Relaxed crystal structures

Ba2O(O2) (P63/mmc), relaxed in r2SCAN:
{"group": "P6_3/mmc", "cell": {"a": 3.947, "c": 14.8}, "sites": [["Ba", "4f", "1/3", "2/3", 0.1093], ["O", "2a", 0, 0, 0], ["O", "4e", 0, 0, 0.2]]}

Ba2O(O2) (C2/m), relaxed in r2SCAN:
{"group": "C2/m", "cell": {"a": 7.456, "b": 3.851, "c": 7.323, "beta": 117.97}, "sites": [["Ba", "4i", 0.7622, 0, 0.2407], ["O", "2a", 0, 0, 0], ["O", "4i", 0.5596, 0, 0.4441]]}

Ba2O(O2) (I41/amd), relaxed in r2SCAN:
{"group": "I4_1/amd", "origin": 1, "cell": {"a": 5.423, "c": 12.56}, "sites": [["Ba", "8e", 0, 0, 0.2348], ["O", "4a", 0, 0, 0], ["O", "8e", 0, 0, 0.4416]]}

Ba2O(O2) (P4/nmm), relaxed in r2SCAN:
{"group": "P4/nmm", "origin": 2, "cell": {"a": 3.855, "c": 99.664}, "sites": [["Ba", "2c", 0.25, 0.25, 0.0141], ["Ba", "2c", 0.75, 0.75, 0.0422], ["Ba", "2c", 0.25, 0.25, 0.0704], ["Ba", "2c", 0.75, 0.75, 0.0986], ["Ba", "2c", 0.25, 0.25, 0.1267], ["Ba", "2c", 0.75, 0.75, 0.1549], ["Ba", "2c", 0.25, 0.25, 0.1831], ["Ba", "2c", 0.75, 0.75, 0.2108], ["Ba", "2c", 0.25, 0.25, 0.2431], ["Ba", "2c", 0.75, 0.75, 0.2777], ["Ba", "2c", 0.25, 0.25, 0.3119], ["Ba", "2c", 0.75, 0.75, 0.3461], ["Ba", "2c", 0.25, 0.25, 0.3803], ["Ba", "2c", 0.75, 0.75, 0.4145], ["Ba", "2c", 0.25, 0.25, 0.4487], ["Ba", "2c", 0.75, 0.75, 0.4829], ["O", "2c", 0.75, 0.75, 0.0141], ["O", "2c", 0.25, 0.25, 0.0422], ["O", "2c", 0.75, 0.75, 0.0704], ["O", "2c", 0.25, 0.25, 0.0986], ["O", "2c", 0.75, 0.75, 0.1267], ["O", "2c", 0.25, 0.25, 0.1549], ["O", "2c", 0.75, 0.75, 0.183], ["O", "2c", 0.25, 0.25, 0.2112], ["O", "2c", 0.75, 0.75, 0.2364], ["O", "2c", 0.75, 0.75, 0.2511], ["O", "2c", 0.25, 0.25, 0.2702], ["O", "2c", 0.25, 0.25, 0.285], ["O", "2c", 0.75, 0.75, 0.3045], ["O", "2c", 0.75, 0.75, 0.3193], ["O", "2c", 0.25, 0.25, 0.3387], ["O", "2c", 0.25, 0.25, 0.3535], ["O", "2c", 0.75, 0.75, 0.3729], ["O", "2c", 0.75, 0.75, 0.3877], ["O", "2c", 0.25, 0.25, 0.4071], ["O", "2c", 0.25, 0.25, 0.4219], ["O", "2c", 0.75, 0.75, 0.4413], ["O", "2c", 0.75, 0.75, 0.4561], ["O", "2c", 0.25, 0.25, 0.4755], ["O", "2c", 0.25, 0.25, 0.4903]]}

Ba2O(O2) (I41/amd), relaxed in r2SCAN:
{"group": "I4_1/amd", "origin": 2, "cell": {"a": 7.662, "c": 12.663}, "sites": [["Ba", "16h", 0, 0.0021, 0.2389], ["O", "8c", 0, 0, 0], ["O", "16h", 0, 0.0039, 0.4422]]}

Ba2O(O2) (C2/m), relaxed in r2SCAN:
{"group": "C2/m", "cell": {"a": 13.168, "b": 3.856, "c": 58.474, "beta": 86.61}, "sites": [["Ba", "2a", 0, 0, 0], ["Ba", "4i", 0.2654, 0, 0.0286], ["Ba", "4i", 0.5309, 0, 0.0574], ["Ba", "4i", 0.7962, 0, 0.0859], ["Ba", "4i", 0.0621, 0, 0.1148], ["Ba", "4i", 0.3278, 0, 0.143], ["Ba", "4i", 0.5957, 0, 0.1724], ["Ba", "4i", 0.8605, 0, 0.1995], ["Ba", "4i", 0.1083, 0, 0.2307], ["Ba", "4i", 0.3475, 0, 0.2649], ["Ba", "4i", 0.5842, 0, 0.2983], ["Ba", "4i", 0.8198, 0, 0.332], ["Ba", "4i", 0.0558, 0, 0.3656], ["Ba", "4i", 0.2919, 0, 0.3992], ["Ba", "4i", 0.5279, 0, 0.4328], ["Ba", "4i", 0.764, 0, 0.4664], ["Ba", "2c", 0, 0, 0.5], ["O", "4i", 0.6328, 0, 0.0143], ["O", "4i", 0.8982, 0, 0.043], ["O", "4i", 0.1635, 0, 0.0717], ["O", "4i", 0.4291, 0, 0.1004], ["O", "4i", 0.6949, 0, 0.1288], ["O", "4i", 0.9578, 0, 0.1577], ["O", "4i", 0.2231, 0, 0.1865], ["O", "4i", 0.4933, 0, 0.2144], ["O", "4i", 0.7625, 0, 0.2382], ["O", "4i", 0.7, 0, 0.2599], ["O", "4i", -0.004, 0, 0.2702], ["O", "4i", 0.9339, 0, 0.2922], ["O", "4i", 0.2341, 0, 0.3045], ["O", "4i", 0.1693, 0, 0.3261], ["O", "4i", 0.4696, 0, 0.3379], ["O", "4i", 0.4058, 0, 0.3596], ["O", "4i", 0.7058, 0, 0.3716], ["O", "4i", 0.6417, 0, 0.3932], ["O", "4i", 0.9419, 0, 0.4051], ["O", "4i", 0.8778, 0, 0.4268], ["O", "4i", 0.1779, 0, 0.4388], ["O", "4i", 0.1139, 0, 0.4604], ["O", "4i", 0.414, 0, 0.4724], ["O", "4i", 0.3499, 0, 0.494]]}

Ba2O(O2) (C2/m), relaxed in r2SCAN:
{"group": "C2/m", "cell": {"a": 13.181, "b": 3.829, "c": 7.541, "beta": 88.9}, "sites": [["Ba", "2a", 0, 0, 0], ["Ba", "4i", 0.2536, 0, 0.2302], ["Ba", "2d", 0.5, 0, 0.5], ["O", "4i", 0.6396, 0, 0.0963], ["O", "4i", 0.9108, 0, 0.2985], ["O", "4i", 0.8536, 0, 0.4674]]}

Ba2O(O2) (C2/m), relaxed in r2SCAN:
{"group": "C2/m", "cell": {"a": 13.145, "b": 3.84, "c": 12.788, "beta": 118.96}, "sites": [["Ba", "4i", 0.6671, 0, 0.0679], ["Ba", "4i", 0.0037, 0, 0.2344], ["Ba", "4i", 0.3358, 0, 0.4133], ["O", "2a", 0, 0, 0], ["O", "4i", 0.3466, 0, 0.1475], ["O", "4i", 0.6787, 0, 0.2728], ["O", "4i", 0.6745, 0, 0.3856], ["O", "4i", 0.0006, 0, 0.4424]]}

Ba2O(O2) (C2/m), relaxed in r2SCAN:
{"group": "C2/m", "cell": {"a": 12.601, "b": 5.42, "c": 12.793, "beta": 120.45}, "sites": [["Ba", "4i", 0.8731, 0, 0.0454], ["Ba", "4i", 0.6262, 0, 0.1717], ["Ba", "4i", 0.3771, 0, 0.3015], ["Ba", "4i", 0.126, 0, 0.4342], ["O", "4i", 0.3801, 0, 0.0503], ["O", "4i", 0.1395, 0, 0.1699], ["O", "4i", 0.8848, 0, 0.2506], ["O", "4i", 0.8814, 0, 0.3637], ["O", "4i", 0.6301, 0, 0.3788], ["O", "4i", 0.6286, 0, 0.4934]]}

Ba2O(O2) (C2/m), relaxed in r2SCAN:
{"group": "C2/m", "cell": {"a": 13.167, "b": 3.853, "c": 29.35, "beta": 93.08}, "sites": [["Ba", "2a", 0, 0, 0], ["Ba", "2c", 0, 0, 0.5], ["Ba", "4i", 0.0492, 0, 0.2688], ["Ba", "4i", 0.1995, 0, 0.6693], ["Ba", "4i", 0.2369, 0, 0.9331], ["Ba", "4i", 0.2666, 0, 0.4433], ["Ba", "4i", 0.2891, 0, 0.2005], ["Ba", "4i", 0.465, 0, 0.615], ["Ba", "4i", 0.4733, 0, 0.866], ["O", "4i", 0.0621, 0, 0.8101], ["O", "4i", 0.1027, 0, 0.5857], ["O", "4i", 0.1126, 0, 0.0787], ["O", "4i", 0.1237, 0, 0.8538], ["O", "4i", 0.1631, 0, 0.3567], ["O", "4i", 0.1768, 0, 0.1216], ["O", "4i", 0.2963, 0, 0.7463], ["O", "4i", 0.3498, 0, 0.012], ["O", "4i", 0.3585, 0, 0.7894], ["O", "4i", 0.3665, 0, 0.528], ["O", "4i", 0.4132, 0, 0.0552], ["O", "4i", 0.434, 0, 0.3013]]}
